Relaxed structures from a DFT study of Ge (Fd-3m); in shear on (110) along [1-10]

They can include metastable forms, forms that only their symmetry keeps from distorting, and reference structures, such as a clean host or a free molecule. Many lattices were held, and may come from another functional.

The crystal (Ge), relaxed in r2SCAN with its shear strain held at 1.4% and its other strains free:
{"group": "Fddd", "origin": 2, "cell": {"a": 5.641, "b": 5.681, "c": 5.721}, "sites": [["Ge", "8a", 0.125, 0.125, 0.125]]}

The crystal (Ge), relaxed in r2SCAN with its shear strain held at 3.5% and its other strains free:
{"group": "C2/c", "cell": {"a": 5.58, "b": 5.686, "c": 4.015, "beta": 133.98}, "sites": [["Ge", "4e", 0, 0.125, 0.75]]}

The crystal (Ge), relaxed in r2SCAN with its shear strain held at 7% and its other strains free:
{"group": "C2/c", "cell": {"a": 5.475, "b": 5.702, "c": 4.008, "beta": 132.9}, "sites": [["Ge", "4e", 0, 0.1252, 0.75]]}

The crystal (Ge), relaxed in r2SCAN with its shear strain held at 10.5% and its other strains free:
{"group": "C2/c", "cell": {"a": 5.363, "b": 5.734, "c": 3.995, "beta": 131.78}, "sites": [["Ge", "4e", 0, 0.1254, 0.75]]}

The crystal (Ge), relaxed in r2SCAN with its shear strain held at 14% and its other strains free:
{"group": "C2/c", "cell": {"a": 5.251, "b": 5.771, "c": 3.98, "beta": 130.61}, "sites": [["Ge", "4e", 0, 0.1257, 0.75]]}

The crystal (Ge), relaxed in r2SCAN with its shear strain held at 17.5% and its other strains free:
{"group": "C2/c", "cell": {"a": 5.131, "b": 5.82, "c": 3.959, "beta": 129.4}, "sites": [["Ge", "4e", 0, 0.1261, 0.75]]}

The crystal (Ge), relaxed in r2SCAN with its shear strain held at 21% and its other strains free:
{"group": "C2/c", "cell": {"a": 5.008, "b": 5.875, "c": 3.937, "beta": 128.15}, "sites": [["Ge", "4e", 0, 0.1265, 0.75]]}

The crystal (Ge), relaxed in r2SCAN with its shear strain held at 24.5% and its other strains free:
{"group": "C2/c", "cell": {"a": 4.883, "b": 5.936, "c": 3.913, "beta": 126.85}, "sites": [["Ge", "4e", 0, 0.1269, 0.75]]}

The crystal (Ge), relaxed in r2SCAN with its shear strain held at 28% and its other strains free:
{"group": "C2/c", "cell": {"a": 4.755, "b": 6.005, "c": 3.892, "beta": 125.58}, "sites": [["Ge", "4e", 0, 0.1272, 0.75]]}

The crystal (Ge), relaxed in r2SCAN with its shear strain held at 35% and its other strains free:
{"group": "C2/c", "cell": {"a": 4.492, "b": 6.144, "c": 3.844, "beta": 122.87}, "sites": [["Ge", "4e", 0, 0.128, 0.75]]}

The crystal (Ge), relaxed in r2SCAN with its shear strain held at 38.5% and its other strains free:
{"group": "C2/c", "cell": {"a": 4.356, "b": 6.217, "c": 3.824, "beta": 121.52}, "sites": [["Ge", "4e", 0, 0.1283, 0.75]]}

The crystal (Ge), relaxed in r2SCAN with its shear strain held at 31.5% and its other strains free:
{"group": "C2/c", "cell": {"a": 4.627, "b": 6.07, "c": 3.868, "beta": 124.23}, "sites": [["Ge", "4e", 0, 0.1276, 0.75]]}

The crystal (Ge), relaxed in PBEsol with its shear strain held at 1.4% and its other strains free:
{"group": "Fddd", "origin": 2, "cell": {"a": 5.635, "b": 5.676, "c": 5.714}, "sites": [["Ge", "8a", 0.125, 0.125, 0.125]]}

The crystal (Ge), relaxed in PBEsol with its shear strain held at 3.5% and its other strains free:
{"group": "C2/c", "cell": {"a": 5.574, "b": 5.681, "c": 4.011, "beta": 133.97}, "sites": [["Ge", "4e", 0, 0.1251, 0.75]]}

The crystal (Ge), relaxed in PBEsol with its shear strain held at 7% and its other strains free:
{"group": "C2/c", "cell": {"a": 5.468, "b": 5.699, "c": 4.003, "beta": 132.89}, "sites": [["Ge", "4e", 0, 0.1252, 0.75]]}

The crystal (Ge), relaxed in PBEsol with its shear strain held at 10.5% and its other strains free:
{"group": "C2/c", "cell": {"a": 5.357, "b": 5.73, "c": 3.991, "beta": 131.79}, "sites": [["Ge", "4e", 0, 0.1254, 0.75]]}

The crystal (Ge), relaxed in PBEsol with its shear strain held at 14% and its other strains free:
{"group": "C2/c", "cell": {"a": 5.239, "b": 5.773, "c": 3.974, "beta": 130.64}, "sites": [["Ge", "4e", 0, 0.1257, 0.75]]}

The crystal (Ge), relaxed in PBEsol with its shear strain held at 17.5% and its other strains free:
{"group": "C2/c", "cell": {"a": 5.116, "b": 5.825, "c": 3.953, "beta": 129.45}, "sites": [["Ge", "4e", 0, 0.126, 0.75]]}

The crystal (Ge), relaxed in PBEsol with its shear strain held at 21% and its other strains free:
{"group": "C2/c", "cell": {"a": 4.99, "b": 5.884, "c": 3.93, "beta": 128.22}, "sites": [["Ge", "4e", 0, 0.1264, 0.75]]}

The crystal (Ge), relaxed in PBEsol with its shear strain held at 24.5% and its other strains free:
{"group": "C2/c", "cell": {"a": 4.858, "b": 5.951, "c": 3.904, "beta": 126.96}, "sites": [["Ge", "4e", 0, 0.1268, 0.75]]}

The crystal (Ge), relaxed in PBEsol with its shear strain held at 31.5% and its other strains free:
{"group": "C2/c", "cell": {"a": 4.588, "b": 6.092, "c": 3.856, "beta": 124.4}, "sites": [["Ge", "4e", 0, 0.1275, 0.75]]}

The crystal (Ge), relaxed in PBEsol with its shear strain held at 28% and its other strains free:
{"group": "C2/c", "cell": {"a": 4.727, "b": 6.017, "c": 3.88, "beta": 125.68}, "sites": [["Ge", "4e", 0, 0.1272, 0.75]]}

The crystal (Ge), relaxed in RPBE with its shear strain held at 1.4% and its other strains free:
{"group": "Fddd", "origin": 2, "cell": {"a": 5.776, "b": 5.817, "c": 5.857}, "sites": [["Ge", "8a", 0.125, 0.125, 0.125]]}

The crystal (Ge), relaxed in RPBE with its shear strain held at 3.5% and its other strains free:
{"group": "C2/c", "cell": {"a": 5.713, "b": 5.822, "c": 4.111, "beta": 133.97}, "sites": [["Ge", "4e", 0, 0.1251, 0.75]]}

The crystal (Ge), relaxed in RPBE with its shear strain held at 7% and its other strains free:
{"group": "C2/c", "cell": {"a": 5.606, "b": 5.84, "c": 4.104, "beta": 132.9}, "sites": [["Ge", "4e", 0, 0.1252, 0.75]]}

The crystal (Ge), relaxed in RPBE with its shear strain held at 10.5% and its other strains free:
{"group": "C2/c", "cell": {"a": 5.496, "b": 5.867, "c": 4.093, "beta": 131.78}, "sites": [["Ge", "4e", 0, 0.1254, 0.75]]}

The crystal (Ge), relaxed in RPBE with its shear strain held at 14% and its other strains free:
{"group": "C2/c", "cell": {"a": 5.382, "b": 5.906, "c": 4.079, "beta": 130.61}, "sites": [["Ge", "4e", 0, 0.1257, 0.75]]}

The crystal (Ge), relaxed in RPBE with its shear strain held at 17.5% and its other strains free:
{"group": "C2/c", "cell": {"a": 5.264, "b": 5.953, "c": 4.06, "beta": 129.38}, "sites": [["Ge", "4e", 0, 0.1261, 0.75]]}

The crystal (Ge), relaxed in RPBE with its shear strain held at 21% and its other strains free:
{"group": "C2/c", "cell": {"a": 5.142, "b": 6.008, "c": 4.038, "beta": 128.11}, "sites": [["Ge", "4e", 0, 0.1265, 0.75]]}

The crystal (Ge), relaxed in RPBE with its shear strain held at 24.5% and its other strains free:
{"group": "C2/c", "cell": {"a": 5.015, "b": 6.068, "c": 4.013, "beta": 126.82}, "sites": [["Ge", "4e", 0, 0.1269, 0.75]]}

The crystal (Ge), relaxed in RPBE with its shear strain held at 31.5% and its other strains free:
{"group": "C2/c", "cell": {"a": 4.747, "b": 6.209, "c": 3.965, "beta": 124.21}, "sites": [["Ge", "4e", 0, 0.1276, 0.75]]}

The crystal (Ge), relaxed in RPBE with its shear strain held at 35% and its other strains free:
{"group": "C2/c", "cell": {"a": 4.608, "b": 6.282, "c": 3.94, "beta": 122.87}, "sites": [["Ge", "4e", 0, 0.128, 0.75]]}

The crystal (Ge), relaxed in RPBE with its shear strain held at 28% and its other strains free:
{"group": "C2/c", "cell": {"a": 4.882, "b": 6.136, "c": 3.989, "beta": 125.53}, "sites": [["Ge", "4e", 0, 0.1273, 0.75]]}
